Relaxed structures from a DFT study of F on O's site in amorphous In-Zn oxide (In:Zn = 2:1)

They can include metastable forms and reference structures, such as a clean host or a free molecule. Learned potentials proposed many of the starting structures, and made any amorphous part.

A periodic cell (FIn48O95Zn24, charge +1), relaxed in r2SCAN:
168
Lattice="13.0532 0 0 0 13.0532 0 0 0 13.0532" pbc="T T T"
O 9.87 8.875 0.209
Zn 4.522 4.562 0.341
O 0.182 7.828 0.308
In 0.93 12.197 0.344
O 6.687 3.679 0.448
Zn 10.248 10.799 0.461
O 4.738 11.464 0.543
O 5.227 1.01 0.621
O 5.217 6.341 0.55
Zn 6.556 10.561 0.725
In 11.086 0.719 0.816
O 9.259 12.702 0.818
O 11.991 11.791 0.863
O 2.478 0.539 1.038
O 12.556 4.945 0.994
O 2.64 5.436 1.046
In 7.378 5.531 1.018
Zn 3.428 7.196 0.954
O 12.972 1.531 1.2
O 9.423 4.672 1.213
O 3.386 8.995 1.55
O 7.94 7.464 1.639
O 4.011 3.173 1.734
Zn 5.891 2.504 1.805
In 0.048 6.917 2.13
In 4.206 12.888 2.06
Zn 7.966 13.048 2.169
Zn 8.861 3.053 2.326
In 12.392 3.277 2.265
Zn 9.694 8.396 2.284
O 10.563 2.066 2.368
O 7.117 11.224 2.357
O 1.249 11.539 2.39
O 10.283 10.339 2.513
O 11.095 7.137 2.706
In 1.069 0.73 2.811
O 7.414 1.791 2.751
In 12.3 10.784 2.826
Zn 10.213 5.484 2.883
In 2.704 4.334 2.954
O 6.443 5.471 3.044
O 0.489 8.903 3.013
In 2.52 9.937 3.142
In 6.681 7.557 3.327
O 1.117 2.905 3.428
O 1.274 5.853 3.464
O 4.016 11.495 3.575
O 12.309 12.984 3.738
O 11.627 4.394 3.807
Zn 5.747 10.619 3.794
O 8.982 4.291 3.879
O 8.402 8.766 3.895
O 9.044 12.955 3.9
In 8.812 10.86 3.962
Zn 10.666 0.961 4.086
O 2.556 0.774 4.202
O 5.268 8.777 4.279
O 5.319 0.939 4.492
In 7.355 0.767 4.923
In 7.282 4.854 4.888
O 6.984 11.564 4.891
O 3.523 3.989 4.984
In 0.026 5.227 5.048
O 12.109 10.316 4.957
In 0.368 8.655 5.107
O 2.291 9.508 5.164
Zn 10.231 3.724 5.296
Zn 4.822 2.581 5.439
O 6.973 6.872 5.434
Zn 12.799 12.175 5.405
In 1.812 2.279 5.491
In 3.82 12.748 5.481
O 10.069 1.84 5.723
O 6.666 3.091 5.941
In 8.57 8.237 5.902
O 0.549 6.918 6.088
O 9.154 10.389 6.119
In 5.28 8.049 6.283
O 1.452 12.167 6.338
O 1.197 4.085 6.414
O 11.576 4.634 6.425
O 0.095 1.667 6.605
O 8.778 4.869 6.595
O 10.418 7.81 6.594
O 3.49 1.548 6.687
O 4.968 11.57 6.743
In 11.113 10.021 6.84
O 7.913 0.133 6.943
In 2.963 5.068 6.872
In 7.195 11.105 6.871
O 11.551 12.256 7.012
In 2.115 10.303 7.108
O 4.656 6.295 7.33
O 7 8.93 7.254
In 10.031 0.601 7.414
O 0.218 9.365 7.368
In 10.38 5.911 7.594
In 12.558 3.32 7.742
In 7.762 3.521 7.738
O 3.92 9.121 7.658
In 0.346 0.078 7.938
Zn 0.56 7.369 8.016
O 2.104 6.202 8.458
F 5.556 1.266 8.634
O 3.606 3.795 8.61
O 8.861 2.046 8.668
In 4.641 10.928 8.695
O 2.728 11.622 8.689
In 3.514 1.712 8.796
Zn 5.181 5.065 8.887
O 11.948 6.782 8.868
Zn 7.501 7.954 8.941
O 10.898 9.789 8.874
In 7.448 0.411 9.033
O 10.898 4.206 8.957
O 6.742 11.395 8.992
O 8.981 6.69 9.125
In 3.529 7.669 9.143
O 1.604 1.136 9.332
O 11.802 1.402 9.272
O 6.717 4.146 9.393
Zn 12.942 9.781 9.412
O 9.421 12.622 9.376
O 0.613 3.843 9.452
O 0.062 11.718 9.531
O 1.696 8.69 9.618
O 5.744 8.242 9.845
Zn 9.52 10.747 9.82
In 10.526 8.008 9.954
In 2.457 4.737 10.192
In 10.219 2.695 10.292
In 12.245 5.285 10.338
O 4.211 6.011 10.325
O 8.526 9.139 10.271
In 1.999 12.324 10.499
In 11.581 12.693 10.606
Zn 8.774 5.617 10.782
In 6.661 10.023 10.77
O 4.681 10.906 10.845
In 0.35 2.255 10.873
O 3.672 0.662 11.023
O 12.254 8.759 10.997
O 7.042 1.05 11.061
O 8.757 3.772 11.3
O 1.033 5.915 11.295
In 6.716 3.212 11.408
In 1.189 8.037 11.547
O 11.794 3.575 11.598
O 10.695 6.325 11.561
O 10.252 11.38 11.574
O 0.34 0.297 11.687
O 4.621 3.461 11.724
In 5.45 7.143 11.695
O 10.445 1.123 11.808
O 1.876 3.285 11.936
In 5.367 12.783 11.919
In 8.732 12.93 11.857
O 7.497 6.455 11.982
O 3.333 8.028 12.014
O 1.892 10.917 12.084
O 7.159 11.598 12.11
O 6.328 9.013 12.626
Zn 11.453 7.996 12.682
In 3.674 9.964 12.676
In 3.4 2.044 12.794
Zn 8.161 8.144 12.804
Zn 10.797 4.727 12.92
Zn 1.132 4.861 12.984

A periodic cell (FIn48O95Zn24, charge +1), relaxed in HSE06:
168
Lattice="13.0532 0 0 0 13.0532 0 0 0 13.0532" pbc="T T T"
O 9.884 8.867 0.205
O 0.186 7.783 0.304
In 0.912 12.249 0.346
Zn 4.529 4.563 0.36
Zn 10.264 10.79 0.448
O 6.716 3.677 0.468
O 5.222 6.345 0.535
O 4.753 11.432 0.468
O 5.215 0.978 0.59
Zn 6.57 10.562 0.68
In 11.072 0.708 0.811
O 9.261 12.678 0.776
O 11.994 11.793 0.868
O 2.471 0.56 1.031
O 12.566 4.893 1
In 7.38 5.534 1.034
Zn 3.447 7.21 0.96
O 2.647 5.44 1.07
O 12.964 1.477 1.243
O 9.419 4.659 1.219
O 3.37 9.028 1.549
O 7.946 7.462 1.646
O 4.012 3.166 1.728
Zn 5.894 2.469 1.779
In 4.175 12.808 1.935
In 0.05 6.918 2.136
Zn 7.982 13.004 2.138
Zn 8.848 3.036 2.341
In 12.405 3.243 2.274
Zn 9.724 8.376 2.275
O 7.121 11.185 2.338
O 10.559 2.048 2.353
O 1.251 11.558 2.381
O 10.304 10.323 2.519
O 7.413 1.734 2.736
O 11.107 7.098 2.703
In 1.086 0.713 2.848
In 12.301 10.805 2.834
Zn 10.228 5.437 2.884
In 2.701 4.316 2.956
O 0.479 8.925 3.01
O 6.473 5.499 3.062
In 2.506 9.965 3.129
In 6.712 7.56 3.343
O 1.13 2.88 3.429
O 1.254 5.83 3.446
O 4.039 11.541 3.532
O 11.631 4.343 3.814
Zn 5.742 10.605 3.766
O 12.316 12.966 3.753
O 8.965 4.27 3.899
O 8.435 8.742 3.906
O 9.06 12.899 3.874
In 8.823 10.818 3.953
Zn 10.662 0.946 4.068
O 2.528 0.756 4.276
O 5.294 8.764 4.285
O 5.394 1.016 4.634
In 7.388 0.659 4.892
In 7.293 4.889 4.914
O 6.993 11.524 4.882
O 3.502 4.009 4.984
In 0.015 5.223 5.029
O 12.09 10.311 4.974
In 0.374 8.688 5.097
O 2.272 9.569 5.144
Zn 10.219 3.711 5.319
Zn 12.755 12.174 5.44
In 1.802 2.28 5.518
Zn 4.837 2.648 5.541
O 6.992 6.893 5.454
In 3.898 12.809 5.471
O 10.044 1.814 5.704
In 8.573 8.247 5.915
O 0.483 6.938 6.034
O 6.557 3.34 6.101
O 9.151 10.384 6.119
In 5.291 8.051 6.286
O 1.197 4.105 6.398
O 11.58 4.65 6.418
O 1.368 12.176 6.406
O 0.087 1.698 6.642
O 8.816 4.882 6.616
O 10.4 7.828 6.633
O 3.473 1.572 6.711
O 4.954 11.565 6.719
In 11.105 10.017 6.847
O 7.905 0.114 6.932
In 2.968 5.073 6.857
In 7.189 11.093 6.868
O 11.5 12.27 7.042
In 2.109 10.344 7.097
O 4.635 6.317 7.326
O 6.999 8.934 7.252
In 9.99 0.609 7.407
O 0.246 9.355 7.378
In 10.393 5.918 7.593
O 3.913 9.129 7.642
In 12.571 3.363 7.731
In 7.77 3.604 7.798
In 0.295 0.102 7.968
Zn 0.536 7.358 7.964
O 2.092 6.218 8.417
F 5.523 1.249 8.648
O 8.841 2.058 8.644
O 3.584 3.808 8.614
In 4.635 10.927 8.675
O 2.736 11.611 8.7
In 3.493 1.73 8.801
O 10.908 4.188 8.948
Zn 5.157 5.07 8.901
O 11.951 6.763 8.868
Zn 7.513 7.956 8.945
O 10.92 9.79 8.871
In 7.426 0.422 9.015
O 6.718 11.403 8.965
O 9.001 6.693 9.136
In 3.516 7.674 9.11
O 1.601 1.14 9.337
O 11.799 1.381 9.309
O 0.607 3.851 9.443
O 6.709 4.193 9.44
Zn 12.972 9.781 9.422
O 9.364 12.64 9.401
O 0.066 11.726 9.552
O 1.725 8.69 9.668
O 5.749 8.225 9.845
Zn 9.546 10.759 9.809
In 10.539 8.009 9.928
In 2.426 4.768 10.16
O 8.53 9.16 10.242
In 10.226 2.679 10.282
In 12.225 5.272 10.339
O 4.171 6.036 10.319
In 2.001 12.34 10.489
In 11.609 12.705 10.639
In 6.659 10.015 10.746
Zn 8.781 5.617 10.801
O 4.689 10.893 10.818
In 0.358 2.269 10.863
O 3.677 0.664 11.014
O 7.044 1.054 11.046
O 12.259 8.725 10.985
O 8.766 3.753 11.273
O 1.013 5.892 11.289
In 6.735 3.214 11.428
In 1.186 7.99 11.547
O 11.796 3.56 11.581
O 10.7 6.307 11.56
O 10.284 11.388 11.556
O 0.344 0.328 11.689
In 5.452 7.143 11.688
O 10.441 1.123 11.818
O 4.657 3.452 11.751
In 8.744 12.919 11.812
O 1.894 3.284 11.914
In 5.377 12.778 11.865
O 7.493 6.439 11.994
O 3.322 8.024 12.046
O 1.908 10.992 12.103
O 7.163 11.604 12.063
O 6.359 9.003 12.593
In 3.64 9.962 12.644
Zn 11.455 7.968 12.665
In 3.416 2.051 12.774
Zn 8.167 8.127 12.811
Zn 10.811 4.708 12.932
Zn 1.152 4.852 12.992

A periodic cell (FIn48O95Zn24, charge -1), relaxed in r2SCAN:
168
Lattice="13.0532 0 0 0 13.0532 0 0 0 13.0532" pbc="T T T"
O 9.857 8.915 0.177
Zn 4.521 4.562 0.29
O 0.183 7.87 0.326
O 6.694 3.706 0.435
In 0.934 12.195 0.358
O 5.199 6.343 0.525
Zn 10.235 10.834 0.456
O 5.265 1.014 0.742
Zn 6.536 10.548 0.734
O 4.713 11.453 0.681
In 11.074 0.755 0.774
O 9.235 12.75 0.826
Zn 3.406 7.191 0.9
O 11.965 11.83 0.869
O 12.536 4.982 0.978
O 2.624 5.44 1.002
In 7.409 5.561 0.959
O 2.456 0.536 1.165
O 12.946 1.578 1.179
O 9.425 4.68 1.202
O 3.323 8.971 1.49
O 7.91 7.515 1.558
O 4.002 3.198 1.716
Zn 5.906 2.555 1.811
In 0.015 6.932 2.134
Zn 7.927 0.004 2.172
In 12.364 3.319 2.245
Zn 9.654 8.437 2.229
In 4.228 12.969 2.226
Zn 8.869 3.071 2.328
O 10.56 2.067 2.373
O 7.112 11.211 2.378
O 1.188 11.512 2.389
O 10.241 10.376 2.507
O 11.046 7.167 2.637
In 1.002 0.743 2.8
O 7.424 1.823 2.762
In 12.258 10.782 2.834
In 2.672 4.359 2.911
Zn 10.209 5.51 2.875
O 6.493 5.454 2.997
O 0.433 8.889 3.04
In 2.47 9.921 3.085
In 6.702 7.544 3.283
O 1.088 2.925 3.405
O 1.269 5.879 3.451
O 3.962 11.435 3.602
O 11.64 4.449 3.798
Zn 5.693 10.564 3.794
O 12.308 12.971 3.78
O 9.014 4.306 3.878
O 8.403 8.773 3.868
O 8.989 12.955 3.918
In 8.754 10.867 3.981
Zn 10.65 0.928 4.068
O 2.504 0.759 4.163
O 5.274 8.706 4.248
O 5.244 0.848 4.292
In 7.293 0.789 4.909
O 3.507 3.957 4.88
In 7.29 4.831 4.869
O 6.884 11.541 4.93
O 12.086 10.345 4.957
In 0.044 5.254 5.059
O 2.259 9.572 5.101
In 0.372 8.702 5.164
Zn 4.82 2.549 5.26
Zn 10.234 3.715 5.3
In 1.822 2.309 5.444
O 7.044 6.854 5.369
Zn 12.897 12.142 5.428
In 3.707 12.694 5.448
O 10.119 1.83 5.703
O 6.702 2.974 5.763
In 8.582 8.25 5.881
O 0.52 6.939 6.111
O 9.122 10.395 6.129
In 5.288 7.879 6.255
O 1.231 4.105 6.404
O 11.586 4.616 6.416
O 1.556 12.15 6.393
O 3.552 1.59 6.545
O 10.428 7.786 6.55
O 0.151 1.665 6.61
O 8.749 4.798 6.617
In 11.111 10.039 6.841
O 4.708 11.455 6.792
O 7.877 0.113 6.909
In 3.048 5.003 6.869
In 7.056 11.05 6.896
O 11.586 12.265 7.003
O 4.918 5.922 7.091
In 2.351 10.225 7.102
O 6.985 8.883 7.218
O 0.257 9.431 7.337
In 10.014 0.566 7.359
O 3.78 8.684 7.433
In 10.382 5.902 7.579
In 12.581 3.313 7.74
In 7.656 3.454 7.72
In 0.39 0.074 7.954
Zn 0.646 7.362 8.043
F 6.108 2.007 8.355
O 2.235 6.176 8.435
O 8.927 2.067 8.629
O 3.667 3.738 8.629
In 3.714 1.649 8.68
O 11.973 6.785 8.845
In 4.551 12.025 8.843
Zn 5.222 5.074 8.872
Zn 7.489 8.007 8.933
O 10.848 9.757 8.862
O 2.653 11.217 8.91
In 7.481 0.468 9.009
O 10.925 4.235 8.951
O 6.705 11.491 8.965
O 8.986 6.74 9.085
O 1.695 1.092 9.328
O 11.861 1.447 9.294
In 3.524 7.767 9.265
O 9.452 12.614 9.319
O 0.643 3.854 9.435
Zn 12.951 9.793 9.353
O 6.894 4.405 9.47
O 0.001 11.733 9.536
O 1.581 8.565 9.581
O 5.714 8.237 9.827
Zn 9.492 10.734 9.83
In 10.549 7.975 9.972
In 2.493 4.731 10.165
In 10.243 2.724 10.272
In 12.276 5.299 10.333
O 4.248 5.998 10.32
O 8.435 9.175 10.302
Zn 8.446 5.502 10.504
In 1.935 12.296 10.543
In 11.533 12.718 10.584
In 6.523 10.088 10.683
In 0.402 2.235 10.83
O 4.655 11.041 10.895
O 7.008 1.059 11.043
O 12.234 8.831 11
O 8.778 3.779 11.322
O 1.067 5.94 11.277
O 3.476 0.51 11.431
In 6.718 3.196 11.418
O 11.813 3.58 11.585
O 10.795 6.379 11.577
In 1.154 8.084 11.562
O 10.2 11.411 11.572
O 0.286 0.293 11.71
O 4.627 3.394 11.731
In 5.46 7.163 11.684
O 10.391 1.14 11.785
O 1.869 3.3 11.946
O 7.502 6.467 11.927
O 3.343 8.094 11.901
In 8.681 12.939 11.873
O 1.8 10.829 12.117
O 7.125 11.605 12.128
In 5.319 12.79 12.074
O 6.293 9.043 12.574
Zn 11.45 8.01 12.686
Zn 8.161 8.202 12.676
In 3.667 10.018 12.668
Zn 10.732 4.767 12.837
In 3.34 2.041 12.891
Zn 1.094 4.868 12.95

A periodic cell (FIn48O95Zn24, charge -1), relaxed in HSE06:
168
Lattice="13.0532 0 0 0 13.0532 0 0 0 13.0532" pbc="T T T"
O 9.867 8.915 0.177
Zn 4.527 4.564 0.297
O 0.192 7.83 0.314
O 6.708 3.712 0.442
In 0.902 12.221 0.355
O 5.202 6.348 0.505
Zn 10.236 10.837 0.468
O 4.715 11.43 0.612
O 5.256 0.983 0.73
Zn 6.536 10.562 0.72
In 11.046 0.753 0.787
O 9.211 12.75 0.816
Zn 3.42 7.207 0.897
O 11.953 11.845 0.889
O 12.542 4.946 0.981
O 2.629 5.447 1.021
In 7.408 5.569 0.96
O 2.431 0.545 1.151
O 12.919 1.554 1.21
O 9.421 4.682 1.196
O 3.305 9 1.488
O 7.908 7.518 1.562
O 3.989 3.193 1.698
Zn 5.898 2.535 1.788
In 0.017 6.949 2.138
In 4.184 12.881 2.097
Zn 7.915 0.004 2.177
Zn 9.67 8.431 2.222
Zn 8.855 3.072 2.337
In 12.364 3.304 2.256
O 10.547 2.061 2.378
O 7.08 11.206 2.4
O 1.17 11.532 2.38
O 10.238 10.38 2.525
O 11.056 7.151 2.623
In 0.99 0.735 2.809
O 7.407 1.816 2.766
In 2.666 4.353 2.908
Zn 10.226 5.486 2.863
In 12.245 10.804 2.856
O 6.527 5.469 3.005
O 0.414 8.913 3.039
In 2.442 9.944 3.061
In 6.725 7.539 3.296
O 1.09 2.926 3.397
O 1.251 5.874 3.432
O 3.959 11.471 3.558
O 11.651 4.433 3.804
O 12.292 12.967 3.789
O 9.024 4.303 3.89
O 8.42 8.76 3.878
Zn 5.658 10.562 3.852
O 8.952 12.933 3.937
In 8.723 10.85 3.966
Zn 10.62 0.916 4.073
O 2.457 0.778 4.186
O 5.303 8.682 4.262
O 5.278 0.871 4.419
In 7.292 0.763 4.949
O 3.517 3.994 4.864
In 7.315 4.835 4.875
In 0.04 5.274 5.046
O 12.085 10.346 4.974
O 6.871 11.488 5.009
O 2.259 9.615 5.067
In 0.398 8.742 5.168
Zn 4.829 2.59 5.304
Zn 10.245 3.707 5.309
In 1.787 2.319 5.449
O 7.068 6.846 5.38
In 3.708 12.767 5.417
Zn 12.86 12.155 5.454
O 10.125 1.821 5.717
O 6.712 3.029 5.799
In 8.611 8.224 5.874
O 0.486 6.967 6.07
O 9.173 10.371 6.115
In 5.32 7.872 6.261
O 1.235 4.128 6.376
O 11.595 4.634 6.412
O 1.492 12.177 6.421
O 3.507 1.648 6.545
O 0.14 1.692 6.648
O 8.767 4.802 6.638
O 10.425 7.777 6.585
O 4.443 11.415 6.754
O 7.926 0.101 6.92
In 3.067 4.989 6.851
In 11.148 10.029 6.863
In 7.257 11.017 6.937
O 11.558 12.273 7.04
O 4.915 5.929 7.102
In 2.44 10.301 7.051
O 7.032 8.869 7.216
O 0.285 9.434 7.342
In 10.032 0.599 7.399
O 3.785 8.664 7.393
In 10.387 5.89 7.584
In 12.594 3.351 7.726
In 7.671 3.466 7.734
In 0.37 0.081 7.972
Zn 0.655 7.369 8.007
F 6.126 1.995 8.331
O 2.236 6.16 8.395
O 8.926 2.066 8.634
O 3.658 3.731 8.632
In 3.691 1.641 8.662
O 11.998 6.748 8.835
In 4.516 12.024 8.794
O 10.936 4.214 8.944
Zn 5.21 5.064 8.885
O 10.856 9.748 8.869
O 2.636 11.183 8.947
O 6.655 11.498 8.902
In 7.468 0.467 9.006
Zn 7.51 8.012 8.95
O 9.018 6.747 9.111
In 3.53 7.746 9.204
O 1.681 1.096 9.335
O 11.831 1.419 9.317
O 0.639 3.846 9.427
Zn 13.029 9.806 9.353
O 9.394 12.61 9.368
O 6.889 4.401 9.466
O 1.611 8.519 9.598
O 13.05 11.746 9.559
O 5.705 8.229 9.821
In 10.612 7.954 9.934
Zn 9.527 10.723 9.866
In 2.476 4.743 10.128
In 10.246 2.715 10.276
In 12.27 5.275 10.33
O 4.222 6.012 10.313
O 8.4 9.213 10.293
Zn 8.446 5.503 10.517
In 1.944 12.314 10.542
In 11.551 12.73 10.617
In 6.502 10.091 10.668
In 0.407 2.24 10.824
O 4.659 11.048 10.871
O 7.007 1.059 11.035
O 12.266 8.807 10.981
O 8.77 3.762 11.298
O 1.06 5.903 11.267
O 3.478 0.511 11.444
In 6.729 3.191 11.428
O 11.816 3.568 11.57
O 10.819 6.373 11.565
In 1.162 8.019 11.551
O 10.233 11.422 11.586
O 0.286 0.316 11.714
O 4.656 3.382 11.748
In 5.453 7.174 11.675
O 10.383 1.141 11.805
In 8.691 12.93 11.85
O 1.878 3.292 11.931
O 7.492 6.467 11.93
O 3.33 8.087 11.941
In 5.325 12.793 12.024
O 1.804 10.886 12.13
O 7.125 11.614 12.1
O 6.304 9.047 12.556
In 3.635 10.018 12.636
Zn 11.46 8.014 12.666
Zn 8.158 8.204 12.677
In 3.345 2.047 12.874
Zn 10.766 4.778 12.854
Zn 1.113 4.857 12.958
